Relaxed structures from a DFT study of the Mo2N (fcc metal with ordered N in half of its octahedral holes)(001) / hcp Ru(0001) junction

They can include metastable forms and reference structures, such as a clean host or a free molecule. Learned potentials proposed many of the starting structures, and made any amorphous part.

The stack (60 Mo, 30 N and 84 Ru atoms), relaxed in r2SCAN under constraints:
174
Lattice="9.6321 0 0 3.9653 11.2294 0 0 0 33" pbc="T T F"
Mo 4.816 0 6.543
N 6.752 0.936 6.5
Mo 8.688 1.872 6.543
N 0.991 2.807 6.5
Mo 2.927 3.743 6.543
N 4.863 4.679 6.5
Mo 6.799 5.615 6.543
N 8.735 6.55 6.5
Mo 10.67 7.486 6.543
N 2.974 8.422 6.5
Mo 4.91 9.358 6.543
N 6.846 10.294 6.5
Mo 1.936 0.936 6.73
Mo 5.807 2.807 6.73
Mo 9.679 4.679 6.73
Mo 3.918 6.55 6.73
Mo 7.79 8.422 6.73
Mo 11.662 10.294 6.73
Mo 0 0 8.419
Mo 3.872 1.872 8.419
Mo 7.743 3.743 8.419
Mo 1.983 5.615 8.419
Mo 5.854 7.486 8.419
Mo 9.726 9.358 8.419
N 4.816 0 8.649
Mo 6.752 0.936 8.605
N 8.688 1.872 8.649
Mo 0.991 2.807 8.605
N 2.927 3.743 8.649
Mo 4.863 4.679 8.605
N 6.799 5.615 8.649
Mo 8.735 6.55 8.605
N 10.67 7.486 8.649
Mo 2.974 8.422 8.605
N 4.91 9.358 8.649
Mo 6.846 10.294 8.605
Mo 1.929 0.961 10.427
Mo 5.81 2.822 10.416
Mo 3.919 6.546 10.395
Mo 7.799 8.399 10.396
Mo 11.663 10.295 10.353
N 9.619 0.002 10.546
N 3.872 1.884 10.543
N 7.746 3.744 10.571
N 1.985 5.617 10.603
N 5.857 7.473 10.569
N 9.735 9.347 10.555
Mo 4.84 0.01 10.743
Mo 9.673 4.691 10.719
Mo 4.913 9.357 10.744
Mo 8.7 1.884 10.768
Mo 2.931 3.756 10.779
Mo 6.812 5.609 10.783
Mo 10.664 7.469 10.785
Mo 6.853 10.296 12.299
N 11.674 10.296 12.393
N 1.944 0.947 12.502
Mo 6.718 0.913 12.47
N 5.825 2.807 12.479
Mo 10.612 2.803 12.496
Mo 4.842 4.667 12.479
N 3.931 6.547 12.459
Mo 3.004 8.429 12.498
N 7.799 8.431 12.461
Mo 8.73 6.575 12.564
Mo 0.02 0.004 12.67
Mo 3.899 1.862 12.67
Mo 7.848 3.797 12.681
Mo 5.849 7.483 12.716
Mo 9.745 9.381 12.689
Mo 11.583 5.586 12.753
N 9.693 4.685 12.963
N 6.84 10.328 14.305
Mo 4.744 0.023 14.534
Mo 3.004 3.666 14.532
Mo 6.755 5.616 14.542
Mo 10.648 7.571 14.538
Mo 4.993 9.405 14.475
Mo 11.731 10.291 14.507
Mo 1.986 0.949 14.636
N 6.72 0.878 14.592
Mo 8.713 1.824 14.587
Mo 6.019 2.788 14.571
N 10.575 2.853 14.628
N 4.863 4.612 14.587
Mo 3.815 6.545 14.608
N 3.021 8.435 14.614
Mo 7.764 8.501 14.58
N 8.769 6.523 14.722
Mo 9.921 4.771 15.14
Ru 6.035 0.979 16.689
Ru 3.408 1.586 16.711
Ru 10.397 2.35 16.65
Ru 7.8 3.068 16.739
Ru 5.072 3.755 16.721
Ru 8.878 7.524 16.683
Ru 3.616 8.86 16.679
Ru 8.592 0.241 16.792
Ru 6.249 8.297 16.751
Ru 10.692 9.557 16.823
Ru 8.119 10.082 16.806
Ru 5.506 10.79 16.807
Ru 2.509 4.417 16.854
Ru 7.081 5.587 16.95
Ru 4.522 6.275 16.944
Ru 11.407 6.825 16.859
Ru 1.895 1.21 18.841
Ru 8.912 1.874 18.844
Ru 6.297 2.54 18.844
Ru 4.494 0.539 18.865
Ru 3.709 3.158 18.876
Ru 10.715 3.848 18.926
Ru 9.973 6.427 18.949
Ru 4.768 7.818 18.942
Ru 11.788 8.467 18.912
Ru 9.208 9.108 18.918
Ru 6.609 9.776 18.922
Ru 4.007 10.439 18.887
Ru 11.05 11.115 18.879
Ru 8.205 4.479 18.962
Ru 5.57 5.134 18.988
Ru 2.965 5.825 18.979
Ru 7.384 7.151 18.952
Ru 8.567 0.329 21.027
Ru 5.972 0.988 21.016
Ru 3.367 1.636 21.032
Ru 10.401 2.29 21.018
Ru 7.801 2.947 21.03
Ru 5.195 3.604 21.031
Ru 2.604 4.265 21.034
Ru 9.646 4.935 21.045
Ru 11.466 6.93 21.043
Ru 8.878 7.584 21.034
Ru 6.267 8.256 21.035
Ru 3.659 8.917 21.028
Ru 10.701 9.573 21.032
Ru 8.102 10.239 21.036
Ru 5.499 10.904 21.028
Ru 7.049 5.601 21.06
Ru 4.448 6.272 21.058
Ru 4.483 0.534 23.158
Ru 1.884 1.195 23.158
Ru 8.916 1.856 23.158
Ru 6.316 2.516 23.158
Ru 3.717 3.177 23.158
Ru 10.749 3.837 23.158
Ru 8.149 4.498 23.158
Ru 5.549 5.158 23.158
Ru 2.95 5.819 23.158
Ru 9.982 6.479 23.158
Ru 7.382 7.14 23.158
Ru 4.783 7.8 23.158
Ru 11.815 8.461 23.158
Ru 9.215 9.122 23.158
Ru 6.616 9.782 23.158
Ru 4.016 10.443 23.158
Ru 11.048 11.103 23.158
Ru 8.57 0.32 25.286
Ru 5.97 0.98 25.286
Ru 3.371 1.641 25.286
Ru 10.403 2.301 25.286
Ru 7.803 2.962 25.286
Ru 5.204 3.622 25.286
Ru 2.604 4.283 25.286
Ru 9.636 4.944 25.286
Ru 7.037 5.604 25.286
Ru 4.437 6.265 25.286
Ru 11.469 6.925 25.286
Ru 8.87 7.586 25.286
Ru 6.27 8.246 25.286
Ru 3.67 8.907 25.286
Ru 10.703 9.567 25.286
Ru 8.103 10.228 25.286
Ru 5.503 10.889 25.286

One of the parted halves (60 Mo and 30 N atoms), relaxed in r2SCAN with the first 36 atoms held:
90
Lattice="9.6321 0 0 3.9653 11.2294 0 0 0 33" pbc="T T F"
Mo 4.816 0 6.543
N 6.752 0.936 6.5
Mo 8.688 1.872 6.543
N 0.991 2.807 6.5
Mo 2.927 3.743 6.543
N 4.863 4.679 6.5
Mo 6.799 5.615 6.543
N 8.735 6.55 6.5
Mo 10.67 7.486 6.543
N 2.974 8.422 6.5
Mo 4.91 9.358 6.543
N 6.846 10.294 6.5
Mo 1.936 0.936 6.73
Mo 5.807 2.807 6.73
Mo 9.679 4.679 6.73
Mo 3.918 6.55 6.73
Mo 7.79 8.422 6.73
Mo 11.662 10.294 6.73
Mo 0 0 8.419
Mo 3.872 1.872 8.419
Mo 7.743 3.743 8.419
Mo 1.983 5.615 8.419
Mo 5.854 7.486 8.419
Mo 9.726 9.358 8.419
N 4.816 0 8.649
Mo 6.752 0.936 8.605
N 8.688 1.872 8.649
Mo 0.991 2.807 8.605
N 2.927 3.743 8.649
Mo 4.863 4.679 8.605
N 6.799 5.615 8.649
Mo 8.735 6.55 8.605
N 10.67 7.486 8.649
Mo 2.974 8.422 8.605
N 4.91 9.358 8.649
Mo 6.846 10.294 8.605
Mo 9.678 4.679 10.35
Mo 3.918 6.55 10.35
Mo 1.935 0.935 10.351
Mo 5.806 2.807 10.35
Mo 7.79 8.421 10.35
Mo 11.661 10.293 10.351
N 0 0 10.562
N 3.871 1.871 10.562
N 7.743 3.743 10.562
N 1.983 5.615 10.562
N 5.854 7.486 10.562
N 9.726 9.358 10.562
Mo 4.815 0 10.751
Mo 8.686 1.871 10.751
Mo 2.926 3.743 10.75
Mo 6.798 5.614 10.751
Mo 10.67 7.486 10.751
Mo 4.909 9.357 10.751
N 1.935 0.936 12.449
N 5.807 2.807 12.448
N 9.679 4.68 12.447
N 3.919 6.55 12.448
N 7.789 8.422 12.448
N 11.662 10.293 12.449
Mo 6.753 0.936 12.581
Mo 0.994 2.81 12.581
Mo 4.864 4.679 12.58
Mo 8.736 6.55 12.58
Mo 2.976 8.422 12.581
Mo 6.847 10.293 12.582
Mo 9.631 -0.001 12.711
Mo 3.869 1.872 12.712
Mo 7.741 3.743 12.712
Mo 1.982 5.614 12.712
Mo 5.853 7.485 12.712
Mo 9.724 9.357 12.711
Mo 4.815 0 14.391
Mo 8.687 1.871 14.392
Mo 2.927 3.743 14.394
Mo 6.798 5.614 14.393
Mo 10.668 7.486 14.393
Mo 4.908 9.358 14.392
Mo 1.932 0.932 14.463
Mo 5.805 2.805 14.463
Mo 9.675 4.675 14.462
Mo 3.913 6.549 14.463
Mo 7.786 8.421 14.463
Mo 11.656 10.292 14.463
N 6.751 0.935 14.744
N 0.992 2.806 14.743
N 4.862 4.679 14.742
N 8.734 6.55 14.742
N 12.605 8.422 14.743
N 6.845 10.293 14.745

One of the parted halves (85 Ru atoms), relaxed in r2SCAN with the first 34 atoms held:
85
Lattice="9.6321 0 0 3.9653 11.2294 0 0 0 33" pbc="T T F"
Ru 5.034 0.332 23.238
Ru 2.434 0.992 23.238
Ru 9.467 1.653 23.238
Ru 6.867 2.313 23.238
Ru 4.267 2.974 23.238
Ru 1.668 3.634 23.238
Ru 8.7 4.295 23.238
Ru 6.1 4.955 23.238
Ru 3.501 5.616 23.238
Ru 10.533 6.277 23.238
Ru 7.933 6.937 23.238
Ru 5.334 7.598 23.238
Ru 12.366 8.258 23.238
Ru 9.766 8.919 23.238
Ru 7.167 9.579 23.238
Ru 4.567 10.24 23.238
Ru 11.599 10.9 23.238
Ru 9.121 0.117 25.366
Ru 6.521 0.777 25.366
Ru 3.922 1.438 25.366
Ru 1.322 2.099 25.366
Ru 8.354 2.759 25.366
Ru 5.755 3.42 25.366
Ru 3.155 4.08 25.366
Ru 10.187 4.741 25.366
Ru 7.588 5.401 25.366
Ru 4.988 6.062 25.366
Ru 2.388 6.722 25.366
Ru 9.421 7.383 25.366
Ru 6.821 8.044 25.366
Ru 4.221 8.704 25.366
Ru 11.253 9.365 25.366
Ru 8.654 10.025 25.366
Ru 6.054 10.686 25.366
Ru 9.13 0.119 16.916
Ru 6.529 0.782 16.916
Ru 3.93 1.441 16.916
Ru 1.33 2.103 16.916
Ru 8.364 2.761 16.916
Ru 5.763 3.423 16.916
Ru 3.165 4.082 16.916
Ru 10.195 4.743 16.916
Ru 7.596 5.405 16.917
Ru 4.995 6.065 16.916
Ru 2.397 6.726 16.916
Ru 9.429 7.386 16.916
Ru 6.83 8.047 16.916
Ru 4.229 8.706 16.916
Ru 11.263 9.369 16.916
Ru 8.662 10.026 16.916
Ru 6.063 10.69 16.916
Ru 5.037 0.332 18.964
Ru 2.437 0.993 18.965
Ru 9.47 1.654 18.965
Ru 6.869 2.314 18.965
Ru 4.27 2.975 18.965
Ru 1.67 3.636 18.965
Ru 8.703 4.296 18.964
Ru 6.103 4.957 18.965
Ru 3.503 5.617 18.964
Ru 10.536 6.278 18.966
Ru 7.936 6.938 18.964
Ru 5.336 7.598 18.965
Ru 12.369 8.259 18.964
Ru 9.769 8.92 18.965
Ru 7.169 9.581 18.964
Ru 4.569 10.241 18.965
Ru 11.602 10.902 18.965
Ru 9.122 0.117 21.109
Ru 6.522 0.778 21.109
Ru 3.922 1.438 21.109
Ru 1.323 2.099 21.109
Ru 8.355 2.76 21.109
Ru 5.755 3.42 21.109
Ru 3.156 4.081 21.109
Ru 10.188 4.741 21.109
Ru 7.589 5.402 21.109
Ru 4.989 6.063 21.109
Ru 2.389 6.723 21.109
Ru 9.421 7.384 21.109
Ru 6.822 8.044 21.109
Ru 4.222 8.705 21.109
Ru 11.255 9.365 21.109
Ru 8.655 10.026 21.109
Ru 6.055 10.686 21.109
